Relaxed structures: MgHg4Se5

In MgHg4Se5, one Se atom in 15 (site 1 of 3) was replaced by P, S or As. All runs used one cell of 30 atoms, in which the atoms and the lattice relaxed.

MgHg4Se5 (F222), relaxed in r2SCAN (VASP):
{"group": "F222", "cell": {"a": 6.153, "b": 6.158, "c": 30.56}, "sites": [["Hg", "8g", 0, 0, 0.1989], ["Hg", "8g", 0, 0, 0.4033], ["Mg", "4a", 0, 0, 0], ["Se", "4c", 0.25, 0.25, 0.25], ["Se", "8h", 0.25, 0.25, 0.0453], ["Se", "8h", 0.25, 0.25, 0.6478]]}

MgHg4Se5 (F222), relaxed in PBEsol (VASP):
{"group": "F222", "cell": {"a": 6.12, "b": 6.126, "c": 30.314}, "sites": [["Hg", "8g", 0, 0, 0.199], ["Hg", "8g", 0, 0, 0.4028], ["Mg", "4a", 0, 0, 0], ["Se", "4c", 0.25, 0.25, 0.25], ["Se", "8h", 0.25, 0.25, 0.0461], ["Se", "8h", 0.25, 0.25, 0.6482]]}

MgHg4Se5 (F222), relaxed in BEEF-vdW (VASP):
{"group": "F222", "cell": {"a": 6.281, "b": 6.289, "c": 31.302}, "sites": [["Hg", "8g", 0, 0, 0.1986], ["Hg", "8g", 0, 0, 0.4041], ["Mg", "4a", 0, 0, 0], ["Se", "4c", 0.25, 0.25, 0.25], ["Se", "8h", 0.25, 0.25, 0.0443], ["Se", "8h", 0.25, 0.25, 0.6473]]}

P substituting for Se (site 1 of 3) in MgHg4Se5 (F222), 1 in 15, relaxed in r2SCAN (VASP):
{"group": "F222", "cell": {"a": 6.142, "b": 18.338, "c": 30.466}, "sites": [["Hg", "8h", 0.25, 0.25, 0.1536], ["Hg", "8h", 0.25, 0.25, 0.5522], ["Hg", "16k", 0.2371, 0.0768, 0.046], ["Hg", "16k", 0.2488, 0.0837, 0.8486], ["Mg", "4d", 0.25, 0.25, 0.75], ["Mg", "8i", 0.25, 0.0826, 0.25], ["P", "4a", 0, 0, 0], ["Se", "8f", 0, 0.1671, 0.5], ["Se", "8g", 0, 0, 0.2039], ["Se", "8g", 0, 0, 0.3992], ["Se", "16k", 0.0015, 0.1661, 0.7043], ["Se", "16k", 0.0075, 0.1659, 0.1011]]}

P substituting for Se (site 1 of 3) in MgHg4Se5 (F222), 1 in 15, relaxed in PBEsol (VASP):
{"group": "F222", "cell": {"a": 6.108, "b": 18.233, "c": 30.263}, "sites": [["Hg", "8h", 0.25, 0.25, 0.0516], ["Hg", "8h", 0.25, 0.25, 0.6528], ["Hg", "16k", 0.2376, 0.0771, 0.5463], ["Hg", "16k", 0.2491, 0.0837, 0.3489], ["Mg", "4c", 0.25, 0.25, 0.25], ["Mg", "8i", 0.25, 0.0826, 0.75], ["P", "4b", 0, 0, 0.5], ["Se", "8f", 0, 0.1665, 0], ["Se", "8g", 0, 0, 0.1005], ["Se", "8g", 0, 0, 0.297], ["Se", "16k", 0.0011, 0.1661, 0.2035], ["Se", "16k", 0.0067, 0.1659, 0.6006]]}

P substituting for Se (site 1 of 3) in MgHg4Se5 (F222), 1 in 15, relaxed in BEEF-vdW (VASP):
{"group": "F222", "cell": {"a": 6.263, "b": 18.699, "c": 31.288}, "sites": [["Hg", "8h", 0.25, 0.25, 0.1542], ["Hg", "8h", 0.25, 0.25, 0.5522], ["Hg", "16k", 0.2366, 0.0764, 0.0466], ["Hg", "16k", 0.2491, 0.0838, 0.8477], ["Mg", "4d", 0.25, 0.25, 0.75], ["Mg", "8i", 0.25, 0.0825, 0.25], ["P", "4a", 0, 0, 0], ["Se", "8f", 0, 0.1666, 0.5], ["Se", "8g", 0, 0, 0.2049], ["Se", "8g", 0, 0, 0.3986], ["Se", "16k", 0.001, 0.1662, 0.7054], ["Se", "16k", 0.0068, 0.1658, 0.1015]]}

S substituting for Se (site 1 of 3) in MgHg4Se5 (F222), 1 in 15, relaxed in r2SCAN (VASP):
{"group": "F222", "cell": {"a": 6.142, "b": 18.411, "c": 30.46}, "sites": [["Hg", "8h", 0.25, 0.25, 0.0512], ["Hg", "8h", 0.25, 0.25, 0.6519], ["Hg", "16k", 0.2429, 0.0808, 0.5491], ["Hg", "16k", 0.2471, 0.0831, 0.1529], ["Mg", "4c", 0.25, 0.25, 0.25], ["Mg", "8i", 0.25, 0.0834, 0.75], ["S", "4b", 0, 0, 0.5], ["Se", "8f", 0, 0.1657, 0], ["Se", "8g", 0, 0, 0.1008], ["Se", "8g", 0, 0, 0.2956], ["Se", "16k", 0.0003, 0.1654, 0.6014], ["Se", "16k", 0.0009, 0.1671, 0.7957]]}

S substituting for Se (site 1 of 3) in MgHg4Se5 (F222), 1 in 15, relaxed in PBEsol (VASP):
{"group": "F222", "cell": {"a": 6.109, "b": 18.311, "c": 30.232}, "sites": [["Hg", "8h", 0.25, 0.25, 0.1515], ["Hg", "8h", 0.25, 0.25, 0.5509], ["Hg", "16k", 0.2426, 0.0807, 0.0489], ["Hg", "16k", 0.2474, 0.0832, 0.6524], ["Mg", "4d", 0.25, 0.25, 0.75], ["Mg", "8i", 0.25, 0.0834, 0.25], ["S", "4a", 0, 0, 0], ["Se", "8f", 0, 0.1656, 0.5], ["Se", "8g", 0, 0, 0.2035], ["Se", "8g", 0, 0, 0.3995], ["Se", "16k", 0.0003, 0.1654, 0.101], ["Se", "16k", 0.0009, 0.167, 0.2965]]}

S substituting for Se (site 1 of 3) in MgHg4Se5 (F222), 1 in 15, relaxed in BEEF-vdW (VASP):
{"group": "F222", "cell": {"a": 6.27, "b": 18.788, "c": 31.203}, "sites": [["Hg", "8h", 0.25, 0.25, 0.0515], ["Hg", "8h", 0.25, 0.25, 0.6527], ["Hg", "16k", 0.2432, 0.0807, 0.5493], ["Hg", "16k", 0.2473, 0.0831, 0.1536], ["Mg", "4c", 0.25, 0.25, 0.25], ["Mg", "8i", 0.25, 0.0834, 0.75], ["S", "4b", 0, 0, 0.5], ["Se", "8f", 0, 0.1657, 0], ["Se", "8g", 0, 0, 0.1013], ["Se", "8g", 0, 0, 0.2946], ["Se", "16k", 0.0005, 0.1653, 0.6018], ["Se", "16k", 0.0008, 0.167, 0.7946]]}

As substituting for Se (site 1 of 3) in MgHg4Se5 (F222), 1 in 15, relaxed in r2SCAN (VASP):
{"group": "F222", "cell": {"a": 6.155, "b": 18.362, "c": 30.613}, "sites": [["As", "4b", 0, 0, 0.5], ["Hg", "8h", 0.25, 0.25, 0.0521], ["Hg", "8h", 0.25, 0.25, 0.6544], ["Hg", "16k", 0.2444, 0.0792, 0.5483], ["Hg", "16k", 0.2469, 0.084, 0.3479], ["Mg", "4c", 0.25, 0.25, 0.25], ["Mg", "8i", 0.25, 0.0826, 0.75], ["Se", "8f", 0, 0.1678, 0], ["Se", "8g", 0, 0, 0.1023], ["Se", "8g", 0, 0, 0.2957], ["Se", "16k", 0.0016, 0.166, 0.2047], ["Se", "16k", 0.0059, 0.1668, 0.6018]]}

As substituting for Se (site 1 of 3) in MgHg4Se5 (F222), 1 in 15, relaxed in PBEsol (VASP):
{"group": "F222", "cell": {"a": 6.12, "b": 18.267, "c": 30.396}, "sites": [["As", "4a", 0, 0, 0], ["Hg", "8h", 0.25, 0.25, 0.1538], ["Hg", "8h", 0.25, 0.25, 0.5517], ["Hg", "16k", 0.2446, 0.08, 0.0486], ["Hg", "16k", 0.2476, 0.0839, 0.8483], ["Mg", "4d", 0.25, 0.25, 0.75], ["Mg", "8i", 0.25, 0.0826, 0.25], ["Se", "8f", 0, 0.1676, 0.5], ["Se", "8g", 0, 0, 0.2034], ["Se", "8g", 0, 0, 0.3982], ["Se", "16k", 0.0015, 0.166, 0.7038], ["Se", "16k", 0.0053, 0.1669, 0.1015]]}

As substituting for Se (site 1 of 3) in MgHg4Se5 (F222), 1 in 15, relaxed in BEEF-vdW (VASP):
{"group": "F222", "cell": {"a": 6.268, "b": 18.721, "c": 31.542}, "sites": [["As", "4a", 0, 0, 0], ["Hg", "8h", 0.25, 0.25, 0.155], ["Hg", "8h", 0.25, 0.25, 0.5517], ["Hg", "16k", 0.2438, 0.0787, 0.0497], ["Hg", "16k", 0.2469, 0.0846, 0.8466], ["Mg", "4d", 0.25, 0.25, 0.75], ["Mg", "8i", 0.25, 0.0825, 0.25], ["Se", "8f", 0, 0.1668, 0.5], ["Se", "8g", 0, 0, 0.2053], ["Se", "8g", 0, 0, 0.3966], ["Se", "16k", 0.0007, 0.1662, 0.7058], ["Se", "16k", 0.0044, 0.1671, 0.1024]]}
